Relaxed crystal structures

Li2DyVO4 (Cmmm), relaxed in r2SCAN:
{"group": "Cmmm", "cell": {"a": 6.142, "b": 8.278, "c": 3.141}, "sites": [["Li", "4e", 0.25, 0.25, 0], ["Dy", "2c", 0.5, 0, 0.5], ["V", "2d", 0, 0, 0.5], ["O", "4g", 0.2326, 0, 0], ["O", "4j", 0, 0.2342, 0.5]]}

NdVO4 (I41/amd), relaxed in r2SCANh:
{"group": "I4_1/amd", "origin": 2, "cell": {"a": 7.344, "c": 6.425}, "sites": [["Nd", "4a", 0, 0.75, 0.125], ["V", "4b", 0, 0.25, 0.375], ["O", "16h", 0, 0.0711, 0.2067]]}

CmVO4 (I41/amd), relaxed in r2SCAN:
{"group": "I4_1/amd", "origin": 2, "cell": {"a": 7.302, "c": 6.415}, "sites": [["Cm", "4a", 0, 0.75, 0.125], ["V", "4b", 0, 0.25, 0.375], ["O", "16h", 0, 0.0688, 0.2059]]}
